Relaxed structures from a DFT study of an O vacancy near the interface of amorphous HfO2 on amorphous In3GaZn2O8

They can include metastable forms and reference structures, such as a clean host or a free molecule. Learned potentials proposed many of the starting structures, and made any amorphous part.

A periodic cell (Ga10Hf40In30O159Zn20), relaxed in r2SCAN:
259
Lattice="11 0 0 0 11 0 0 0 26.6804" pbc="T T T"
O 4.309 5.717 0.32
In 1.714 9.236 0.318
O 5.093 0.034 0.485
O 3.461 8.234 0.739
Ga 0.811 4.087 0.78
In 9.599 1.838 0.934
O 10.505 5.428 0.972
Zn 5.164 1.916 1.1
O 0.326 7.839 1.15
Zn 6.841 7.24 1.334
O 7.003 5.229 1.389
O 8.781 7.364 1.512
O 7.376 9.73 1.472
In 9.575 9.39 1.71
O 0.608 2.562 1.902
In 5.002 9.476 1.896
In 1.927 0.922 1.995
O 1.861 5.049 2.073
In 3.647 6.466 2.114
O 0.752 10.137 2.121
O 3.592 2.166 2.386
In 8.861 5.324 2.397
Ga 0.671 6.502 2.44
Zn 7.288 0.404 2.454
O 9.301 0.368 2.457
O 6.4 2.223 2.65
O 9.176 3.202 2.715
Zn 6.118 4.16 2.757
O 5.395 7.566 2.76
O 3.293 10.433 2.87
Zn 3.02 3.767 3.305
O 2.108 7.333 3.302
O 4.542 5.003 3.492
O 5.858 10.616 3.617
O 10.337 6.231 3.701
Zn 4.418 0.927 3.757
In 1.865 9.284 3.796
In 0.003 3.211 3.949
Zn 7.874 2.432 4.026
O 7.514 5.204 4.04
O 0.727 1.182 4.252
In 10.044 10.908 4.517
In 9.475 7.963 4.581
In 5.769 6.525 4.654
O 1.849 3.79 4.845
O 8.132 0.647 4.933
O 7.394 7.951 4.908
O 3.565 1.273 5.411
In 6.714 9.83 5.354
O 9.794 3.687 5.554
O 7.1 3.032 5.738
O 3.863 6.846 5.737
Ga 8.059 4.663 5.784
O 1.962 9.171 5.847
In 1.613 1.32 6.208
In 2.636 5.178 6.222
O 6.325 5.477 6.362
O 4.819 9.629 6.389
O 10.792 0.078 6.549
O 10.009 8.048 6.578
Ga 3.463 8.373 6.66
Ga 4.303 0.366 6.843
Zn 5.54 3.532 6.88
In 7.688 1.374 6.953
Zn 0.44 9.235 7.059
O 7.548 10.3 7.2
O 8.843 5.37 7.344
O 5.612 1.499 7.407
O 1.032 5.542 7.437
O 3.845 4.14 7.5
In 10.554 4.011 7.622
O 2.767 0.344 7.83
O 0.9 2.344 7.914
Ga 9.17 7.104 7.87
O 9.123 2.318 8.068
Zn 6.485 6.028 8.156
O 2.986 8.076 8.446
In 10.389 0.6 8.576
O 7.578 7.575 8.719
O 6.388 4.037 8.786
O 0.599 9.774 8.935
Zn 1.411 6.668 8.986
In 7.086 9.686 9.112
O 10.408 7.033 9.249
Zn 5.45 1.305 9.412
Zn 2.129 2.076 9.392
In 2.714 9.962 9.479
In 4.382 4.436 9.551
O 4.98 10.38 9.592
O 7.326 1.142 9.696
O 9.125 10.033 9.728
In 8.059 3.322 9.753
O 10.046 4.26 9.769
O 5.352 6.393 9.751
O 4.029 2.437 9.9
O 2.699 5.619 10.17
Ga 10.553 8.779 10.276
O 10.472 1.241 10.52
O 2.322 0.542 10.741
In 3.75 7.344 10.675
Ga 9.8 5.92 10.76
O 1.305 7.855 10.764
In 7.002 7.06 11.047
O 6.637 9.088 11.149
O 1.664 3.022 11.175
O 8.007 5.264 11.159
In 8.592 0.561 11.264
O 9.173 7.668 11.32
O 3.511 9.169 11.545
In 10.628 3.066 11.63
Ga 5.146 10.128 11.58
O 8.511 2.694 11.769
Zn 0.787 0.388 11.863
In 3.58 1.951 11.955
O 4.057 4.088 12.086
In 2.053 4.856 12.075
O 10.844 9.686 12.065
O 5.446 0.897 12.224
O 10.873 5.254 12.157
O 5.247 6.823 12.452
In 1.362 8.328 12.804
Zn 8.092 4.241 12.904
O 8.077 10.678 13.035
In 9.13 8.785 13.102
O 10.802 1.496 13.154
Ga 4.985 5.16 13.218
O 2.278 6.482 13.432
O 2.603 0.991 13.562
O 5.19 9.855 13.648
O 6.414 4.171 13.758
O 1.213 3.895 13.924
O 10.678 7.553 13.921
O 7.671 7.64 13.98
Zn 5.813 8.026 13.953
Hf 6.358 0.422 14.208
O 9.267 4.618 14.39
Hf 0.068 5.635 14.378
Zn 3.377 10.372 14.355
Zn 9.776 0.713 14.697
Hf 1.176 2.036 14.686
O 2.254 8.775 14.697
O 4.33 5.322 14.971
O 5.211 1.953 15.055
O 8.065 0.441 15.393
Hf 3.111 6.965 15.383
O 0.471 10.934 15.378
Zn 8.299 6.731 15.52
O 10.43 2.419 15.682
Hf 5.831 3.923 15.728
O 4.879 7.985 15.662
O 1.514 5.834 15.942
O 2.462 2.411 16.215
O 10.018 5.987 16.247
O 5.823 10.775 16.155
O 7.497 2.827 16.344
O 3.098 10.757 16.299
Hf 9.268 3.897 16.401
O 6.96 5.473 16.354
Hf 1.359 9.748 16.67
Hf 4.333 1.251 16.821
O 7.637 7.97 17.011
Hf 5.797 8.948 17.185
Hf 7.781 0.948 17.315
O 4.685 3.426 17.314
O 2.491 7.843 17.312
O 10.792 8.314 17.38
O 0.103 4.118 17.61
Hf 0.622 6.442 17.688
O 9.47 10.705 17.653
Hf 1.984 3.338 17.903
O 8.612 4.663 18.197
O 5.927 1.294 18.296
O 9.213 2.086 18.268
Hf 7.069 6.034 18.325
Hf 9.022 8.83 18.32
O 5.295 7.401 18.416
O 4.482 9.907 18.528
O 7.21 10.047 18.511
O 1.278 10.686 18.477
O 3.349 1.918 18.665
O 2.168 5.177 18.751
O 0.876 2.147 19.125
Hf 10.466 0.574 19.233
O 5.969 4.838 19.336
Hf 5.223 3.022 19.421
Hf 10.018 3.688 19.433
Hf 3.584 8.158 19.356
O 10.658 5.881 19.516
O 8.328 7.208 19.474
O 1.461 7.723 19.745
O 9.996 9.498 19.994
Hf 5.888 10.717 20.029
Hf 2.485 0.689 20.074
O 6.812 2.448 20.48
O 4.498 1.05 20.719
O 9.804 1.949 20.71
O 8.683 4.527 20.722
Hf 1.504 5.784 20.652
O 3.606 6.598 20.66
O 2.702 9.716 20.729
O 5.077 9.062 20.923
O 0.623 0.196 21.011
O 4.276 3.702 21.131
O 0.452 4.001 21.055
Hf 9.272 6.369 21.136
Hf 0.687 9.086 21.19
O 7.32 10.678 21.386
O 2.276 1.942 21.708
O 0.079 6.993 21.892
Hf 7.463 3.492 21.972
Hf 0.292 2.151 22.082
O 8.006 7.634 22.09
Hf 4.379 5.504 22.208
O 6.393 5.215 22.384
O 2.24 5.646 22.544
Hf 4.12 2.16 22.642
Hf 3.891 9.15 22.589
Hf 8.184 9.544 22.671
O 1.945 8.577 22.829
O 10.205 9.407 22.805
O 4.15 0.054 23.119
O 8.847 5.389 23.078
O 6.165 2.37 23.225
O 8.886 2.622 23.246
O 4.779 7.372 23.278
O 4.009 4.061 23.618
O 0.587 0.682 23.746
O 0.421 3.248 23.829
Hf 7.236 6.602 23.799
Hf 1.327 6.879 23.827
O 8.609 10.936 24.248
O 7.239 8.666 24.273
Hf 9.708 4.214 24.521
Hf 7.507 1.718 24.646
O 3.178 1.854 24.582
Hf 10.499 10.251 24.693
O 6.114 0.2 24.879
O 10.921 5.901 24.921
O 3.748 9.212 24.866
O 5.747 5.803 25.011
O 2.779 6.315 25.052
Hf 4.111 0.136 25.27
Hf 1.15 1.908 25.288
O 0.564 8.501 25.263
O 8.029 3.525 25.45
O 8.389 6.297 25.476
Hf 3.841 4.29 25.592
Hf 4.457 7.376 25.584
Hf 7.242 9.939 26.075
O 10.841 0.553 26.238
O 10.578 3.149 26.216
O 9.259 9.174 26.208
O 5.287 3.096 26.283
O 2.144 3.527 26.31
Zn 6.704 4.621 26.3
Hf 10.001 7.112 26.341
O 2.367 0.275 26.544
O 7.917 0.994 26.601
O 6.004 8.313 26.593

A periodic cell (Ga10Hf40In30O159Zn20, charge +1, net moment 1 μB), relaxed in r2SCAN:
259
Lattice="11 0 0 0 11 0 0 0 26.6804" pbc="T T T"
O 4.436 5.704 0.29
In 1.823 9.325 0.368
O 4.816 0.036 0.512
Ga 0.885 4.121 0.726
O 3.539 8.227 0.682
In 9.621 1.841 0.917
O 10.647 5.55 0.931
Zn 4.998 1.849 1.035
Zn 6.856 7.142 1.256
O 0.31 8.104 1.292
O 7.055 5.152 1.373
O 7.35 9.798 1.486
O 8.781 7.299 1.558
In 9.463 9.292 1.825
In 5.118 9.418 1.771
O 0.531 2.767 2.001
O 1.99 5.1 1.957
In 3.706 6.503 2.039
In 8.908 5.271 2.316
O 9.467 0.317 2.435
Zn 5.905 4.061 2.397
Ga 0.747 6.519 2.358
O 2.053 10.23 2.36
Zn 7.3 0.402 2.544
O 3.545 2.24 2.453
In 1.752 1.211 2.561
O 6.24 2.16 2.721
O 9.071 3.193 2.718
O 5.458 7.536 2.696
Zn 3.008 3.935 3.326
O 2.172 7.285 3.288
O 4.64 5.014 3.446
O 5.578 10.579 3.538
O 10.553 5.904 3.652
Zn 4.656 1.274 3.806
O 10.317 9.072 3.884
Zn 7.789 2.534 4.008
In 10.942 3.589 4.024
In 1.516 9.057 3.983
O 7.917 5.605 4.228
O 0.586 1.419 4.34
In 9.93 0.098 4.577
In 5.773 6.554 4.636
In 9.237 7.353 4.706
O 7.926 0.635 4.761
O 7.28 8.08 4.846
O 1.872 3.892 4.868
O 3.435 1.127 5.266
In 6.574 9.894 5.327
O 7.05 3.076 5.701
O 9.749 3.709 5.674
O 3.872 6.863 5.749
Ga 8.049 4.673 5.887
O 1.9 9.087 5.974
In 1.542 1.375 6.257
In 2.606 5.25 6.291
O 6.296 5.483 6.348
O 4.767 9.636 6.44
O 10.723 0.077 6.536
O 9.881 7.999 6.558
Ga 3.451 8.353 6.725
Ga 4.204 0.368 6.79
Zn 5.477 3.589 6.898
In 7.588 1.424 6.979
Zn 0.303 9.201 7.069
O 7.496 10.364 7.153
O 5.497 1.543 7.324
O 3.789 4.171 7.547
O 8.772 5.386 7.462
O 0.975 5.601 7.471
In 10.525 4.05 7.715
O 2.7 0.385 7.812
Ga 9.102 7.135 7.949
O 0.835 2.366 7.958
O 9.06 2.341 8.071
Zn 6.424 6.046 8.163
O 2.991 8.076 8.512
In 10.314 0.611 8.588
O 7.494 7.623 8.722
O 6.34 4.037 8.774
O 0.536 9.787 8.921
Zn 1.375 6.703 9.04
In 7.017 9.731 9.083
O 10.362 7.058 9.286
Zn 5.372 1.319 9.366
Zn 2.068 2.104 9.432
In 2.656 9.981 9.481
O 7.254 1.153 9.643
In 4.346 4.45 9.607
O 4.91 10.406 9.574
O 9.067 10.051 9.713
In 8.012 3.364 9.77
O 10.017 4.274 9.815
O 5.33 6.387 9.771
O 3.977 2.449 9.902
O 2.664 5.652 10.203
Ga 10.51 8.812 10.304
O 10.411 1.256 10.532
O 2.272 0.556 10.741
In 3.741 7.371 10.689
Ga 9.77 5.948 10.804
O 1.257 7.902 10.769
In 6.977 7.099 11.059
O 6.581 9.122 11.118
In 8.511 0.583 11.243
O 1.63 3.04 11.2
O 7.974 5.29 11.164
O 9.131 7.701 11.345
O 3.469 9.193 11.559
Ga 5.102 10.155 11.58
In 10.588 3.078 11.657
O 8.456 2.707 11.768
Zn 0.744 0.412 11.872
In 3.562 1.964 11.961
O 4.05 4.109 12.071
In 2.033 4.872 12.098
O 10.813 9.712 12.082
O 5.427 0.918 12.214
O 10.85 5.274 12.181
O 5.234 6.847 12.459
In 1.355 8.359 12.813
Zn 8.083 4.265 12.916
O 8.036 10.692 13.017
In 9.12 8.818 13.133
O 10.791 1.529 13.17
Ga 4.974 5.178 13.218
O 2.279 6.511 13.43
O 2.594 1.008 13.565
O 5.176 9.875 13.642
O 6.402 4.187 13.754
O 1.213 3.923 13.941
O 10.673 7.58 13.933
O 7.662 7.661 13.992
Zn 5.807 8.052 13.954
Hf 6.36 0.429 14.206
O 9.259 4.644 14.399
Hf 0.065 5.663 14.394
Zn 3.372 10.391 14.358
Zn 9.786 0.741 14.713
Hf 1.184 2.061 14.698
O 2.249 8.793 14.711
O 4.334 5.334 14.974
O 5.223 1.965 15.055
O 8.081 0.424 15.391
Hf 3.124 6.983 15.382
O 0.486 10.963 15.382
Zn 8.306 6.738 15.519
O 10.436 2.438 15.691
Hf 5.845 3.93 15.726
O 4.89 7.999 15.667
O 1.526 5.862 15.943
O 5.834 10.776 16.144
O 2.484 2.426 16.214
O 7.515 2.827 16.337
O 10.029 5.998 16.261
O 3.11 10.769 16.303
Hf 9.275 3.914 16.41
O 6.988 5.468 16.363
Hf 1.366 9.764 16.664
Hf 4.355 1.25 16.818
O 7.668 7.974 17.019
Hf 5.831 8.956 17.18
Hf 7.817 0.953 17.311
O 4.707 3.44 17.319
O 2.525 7.854 17.322
O 10.822 8.321 17.385
O 0.136 4.129 17.61
Hf 0.649 6.451 17.696
O 9.513 10.705 17.658
Hf 2.017 3.345 17.905
O 8.636 4.659 18.215
O 5.963 1.299 18.28
O 9.244 2.086 18.272
Hf 7.094 6.038 18.332
Hf 9.054 8.832 18.327
O 5.324 7.402 18.403
O 4.52 9.916 18.524
O 7.25 10.058 18.506
O 1.31 10.685 18.484
O 3.378 1.917 18.659
O 2.207 5.187 18.748
O 0.906 2.151 19.125
Hf 10.501 0.573 19.238
Hf 3.603 8.164 19.311
Hf 5.26 3.019 19.399
Hf 10.064 3.683 19.429
O 6.002 4.844 19.361
O 10.697 5.879 19.522
O 8.369 7.2 19.472
O 1.484 7.721 19.741
O 10.022 9.491 20.018
Hf 5.949 10.729 20.03
Hf 2.529 0.681 20.068
O 6.847 2.428 20.47
O 3.647 6.628 20.646
O 4.545 1.06 20.699
O 9.84 1.949 20.715
O 8.744 4.518 20.739
Hf 1.556 5.783 20.651
O 2.754 9.704 20.716
O 5.16 9.072 20.908
O 0.669 0.191 21.013
O 4.302 3.694 21.104
O 0.503 4.003 21.055
Hf 9.336 6.362 21.121
Hf 0.738 9.084 21.192
O 7.388 10.698 21.392
O 2.325 1.929 21.71
O 0.14 6.984 21.904
Hf 7.527 3.455 21.952
Hf 0.338 2.149 22.079
Hf 4.465 5.501 22.146
O 8.08 7.644 22.071
O 6.478 5.192 22.359
O 2.322 5.643 22.536
Hf 3.964 9.119 22.547
Hf 4.178 2.172 22.608
Hf 8.272 9.551 22.651
O 2.007 8.569 22.828
O 10.285 9.405 22.841
O 4.198 0.045 23.062
O 8.93 5.403 23.095
O 6.234 2.349 23.237
O 8.962 2.606 23.243
O 4.871 7.326 23.235
O 4.12 4.084 23.592
O 0.575 0.704 23.741
O 0.506 3.253 23.825
Hf 7.324 6.603 23.759
Hf 1.4 6.869 23.81
O 7.297 8.676 24.243
O 8.671 10.911 24.288
Hf 9.811 4.196 24.493
Hf 7.58 1.711 24.646
O 3.279 1.907 24.553
Hf 10.59 10.242 24.731
O 3.9 9.157 24.767
O 6.171 0.204 24.948
O 10.99 5.902 24.912
O 5.862 5.807 24.986
O 2.861 6.28 25.054
Hf 4.126 0.107 25.164
Hf 1.229 1.863 25.293
O 0.614 8.46 25.299
O 8.123 3.516 25.451
O 8.466 6.391 25.486
Hf 4.55 7.354 25.511
Hf 3.878 4.282 25.554
Hf 7.354 9.922 26.015
O 2.277 0.119 26.098
O 10.65 3.174 26.23
Zn 6.771 4.602 26.23
O 9.311 9.176 26.247
O 10.853 0.576 26.291
O 2.224 3.476 26.319
Hf 10.09 7.156 26.309
O 5.328 3.142 26.372
O 7.937 1.001 26.621
O 6.082 8.326 26.578

A periodic cell (Ga10Hf40In30O159Zn20), relaxed in r2SCAN:
259
Lattice="11 0 0 0 11 0 0 0 26.6804" pbc="T T T"
O 4.31 5.705 0.334
In 1.728 9.224 0.297
O 5.091 10.998 0.477
O 3.486 8.233 0.716
Ga 0.811 4.079 0.801
O 10.442 5.356 0.874
In 9.587 1.847 0.957
Zn 5.051 1.86 1.07
O 0.42 7.71 1.078
O 6.957 5.28 1.429
Zn 6.875 7.339 1.383
O 7.373 9.66 1.474
O 8.831 7.352 1.574
In 9.575 9.395 1.741
In 4.942 9.48 1.918
O 0.682 10.078 1.977
In 1.816 0.915 2.057
O 0.569 2.636 2.053
O 1.894 5.07 2.067
In 3.653 6.506 2.115
Zn 7.231 0.413 2.305
In 8.845 5.303 2.315
O 3.535 2.157 2.381
O 9.251 0.398 2.472
O 6.384 2.247 2.547
Zn 5.9 4.094 2.486
Ga 0.766 6.544 2.457
O 9.107 3.238 2.741
O 5.395 7.579 2.765
O 3.236 10.42 2.829
Zn 3 3.76 3.312
O 2.14 7.45 3.308
O 4.557 5.002 3.487
O 5.821 10.688 3.56
O 10.528 5.921 3.658
Zn 4.316 0.899 3.763
In 10.932 3.7 3.941
In 1.75 9.416 3.853
Zn 7.807 2.39 3.961
O 0.936 0.605 4.194
O 7.923 5.707 4.223
In 9.953 10.814 4.513
In 9.188 7.62 4.552
In 5.744 6.564 4.681
O 8.087 0.668 4.936
O 1.828 3.764 4.859
O 7.19 8.074 5.027
O 3.54 1.348 5.425
In 6.629 9.966 5.362
O 7.095 3.095 5.641
O 9.799 3.667 5.635
Ga 8.091 4.69 5.813
O 3.846 6.844 5.768
O 1.897 9.123 5.896
In 1.549 1.264 6.159
In 2.62 5.177 6.252
O 6.305 5.45 6.343
O 4.738 9.697 6.376
O 10.687 0.088 6.533
O 9.905 7.991 6.494
Ga 3.427 8.389 6.665
Ga 4.262 0.434 6.862
In 7.686 1.443 6.926
Zn 5.526 3.561 6.856
Zn 0.318 9.204 7.01
O 7.501 10.377 7.216
O 5.606 1.553 7.384
O 8.804 5.355 7.418
O 1.009 5.553 7.45
O 3.828 4.14 7.514
In 10.551 4.008 7.676
O 2.721 0.374 7.834
O 0.871 2.32 7.884
Ga 9.136 7.11 7.879
O 9.094 2.341 8.095
Zn 6.475 6.023 8.144
O 2.998 8.078 8.469
In 10.35 0.6 8.574
O 7.545 7.592 8.72
O 6.372 4.039 8.784
O 0.553 9.759 8.888
Zn 1.396 6.688 8.996
In 7.057 9.71 9.106
O 10.384 7.045 9.244
Zn 5.444 1.324 9.402
Zn 2.118 2.057 9.357
In 2.671 9.961 9.463
In 4.369 4.436 9.562
O 4.947 10.404 9.586
O 7.304 1.17 9.728
O 5.348 6.385 9.745
O 9.098 10.042 9.735
In 8.037 3.34 9.776
O 10.047 4.264 9.796
O 4.007 2.435 9.889
O 2.689 5.636 10.175
Ga 10.529 8.79 10.272
O 10.456 1.244 10.519
O 2.295 0.536 10.731
In 3.758 7.36 10.651
Ga 9.794 5.929 10.77
O 1.277 7.88 10.751
In 6.994 7.071 11.031
O 6.602 9.094 11.134
O 1.659 3.027 11.161
O 7.998 5.271 11.161
In 8.577 0.573 11.274
O 9.157 7.675 11.323
O 3.49 9.168 11.548
In 10.626 3.069 11.637
Ga 5.119 10.14 11.572
O 8.511 2.705 11.787
Zn 0.769 0.39 11.863
In 3.558 1.952 11.941
O 4.055 4.092 12.076
In 2.049 4.861 12.072
O 10.829 9.691 12.067
O 5.422 0.902 12.23
O 10.87 5.267 12.165
O 5.249 6.824 12.449
In 1.363 8.335 12.795
Zn 8.091 4.254 12.914
O 8.056 10.676 13.034
In 9.127 8.791 13.109
O 10.797 1.498 13.16
Ga 4.983 5.161 13.214
O 2.27 6.486 13.432
O 2.594 0.995 13.559
O 5.18 9.857 13.649
O 6.41 4.171 13.759
O 1.21 3.897 13.922
O 10.679 7.561 13.923
Zn 5.809 8.03 13.945
O 7.669 7.652 13.993
Hf 6.351 0.419 14.207
O 9.265 4.635 14.397
Hf 0.071 5.645 14.381
Zn 3.369 10.379 14.355
Zn 9.775 0.719 14.707
Hf 1.175 2.04 14.69
O 2.251 8.778 14.697
O 4.33 5.323 14.968
O 5.212 1.954 15.062
O 8.065 0.435 15.396
Hf 3.112 6.969 15.38
O 0.472 10.941 15.385
Zn 8.302 6.731 15.522
O 10.426 2.425 15.685
Hf 5.832 3.922 15.73
O 4.882 7.984 15.662
O 1.518 5.839 15.945
O 2.462 2.413 16.219
O 5.824 10.774 16.159
O 7.502 2.825 16.349
O 10.023 5.992 16.256
O 3.099 10.76 16.302
Hf 9.269 3.905 16.405
O 6.969 5.467 16.359
Hf 1.36 9.752 16.673
Hf 4.339 1.249 16.828
O 7.642 7.963 17.02
Hf 5.803 8.945 17.184
Hf 7.787 0.945 17.318
O 4.69 3.423 17.319
O 2.498 7.845 17.315
O 10.798 8.314 17.386
O 0.107 4.114 17.614
Hf 0.627 6.442 17.693
O 9.478 10.703 17.659
Hf 1.988 3.334 17.909
O 8.618 4.658 18.207
O 5.936 1.292 18.304
O 9.213 2.078 18.288
Hf 7.076 6.032 18.329
Hf 9.028 8.829 18.325
O 5.3 7.397 18.415
O 4.489 9.903 18.529
O 7.217 10.044 18.511
O 1.281 10.684 18.483
O 3.354 1.915 18.671
O 2.175 5.175 18.753
O 0.879 2.145 19.133
Hf 10.469 0.571 19.246
O 5.974 4.837 19.34
Hf 3.587 8.153 19.35
Hf 5.233 3.02 19.428
Hf 10.027 3.68 19.441
O 10.664 5.872 19.521
O 8.339 7.202 19.482
O 1.462 7.718 19.744
O 9.998 9.498 20.001
Hf 5.897 10.711 20.031
Hf 2.493 0.684 20.08
O 6.813 2.448 20.505
O 4.506 1.043 20.724
O 9.814 1.946 20.734
O 8.691 4.514 20.732
Hf 1.512 5.78 20.654
O 3.612 6.599 20.663
O 2.711 9.709 20.724
O 5.09 9.056 20.923
O 0.634 0.191 21.019
O 4.278 3.696 21.135
O 0.463 3.997 21.063
Hf 9.281 6.355 21.14
Hf 0.694 9.082 21.191
O 7.332 10.669 21.386
O 2.289 1.935 21.718
O 0.085 6.986 21.896
Hf 7.479 3.484 21.997
Hf 0.31 2.15 22.098
O 8.023 7.617 22.1
Hf 4.386 5.496 22.207
O 6.399 5.204 22.388
O 2.252 5.638 22.542
Hf 4.135 2.157 22.648
Hf 3.9 9.137 22.583
Hf 8.199 9.534 22.668
O 1.956 8.566 22.818
O 10.214 9.409 22.806
O 4.151 0.043 23.118
O 8.844 5.353 23.097
O 6.175 2.369 23.258
O 8.881 2.612 23.295
O 4.79 7.362 23.28
O 4.016 4.056 23.621
O 0.601 0.667 23.758
O 0.424 3.237 23.849
Hf 7.246 6.584 23.805
Hf 1.341 6.873 23.822
O 7.262 8.649 24.269
O 8.605 10.919 24.268
O 3.206 1.858 24.59
Hf 9.715 4.196 24.558
Hf 7.507 1.705 24.681
Hf 10.501 10.243 24.707
O 6.116 0.182 24.887
O 10.919 5.901 24.887
O 3.743 9.191 24.857
O 5.747 5.782 25.008
O 2.784 6.288 25.055
O 0.573 8.497 25.246
Hf 4.107 0.115 25.261
Hf 1.168 1.876 25.31
O 8.059 3.488 25.535
O 8.384 6.256 25.498
Hf 3.834 4.28 25.598
Hf 4.463 7.36 25.583
Hf 7.25 9.899 26.062
O 10.835 0.54 26.248
O 10.613 3.091 26.242
O 9.269 9.143 26.229
O 5.294 3.123 26.333
O 2.154 3.5 26.35
Zn 6.738 4.658 26.3
Hf 10.03 7.088 26.335
O 2.368 0.289 26.533
O 7.904 0.952 26.645
O 6.026 8.278 26.558
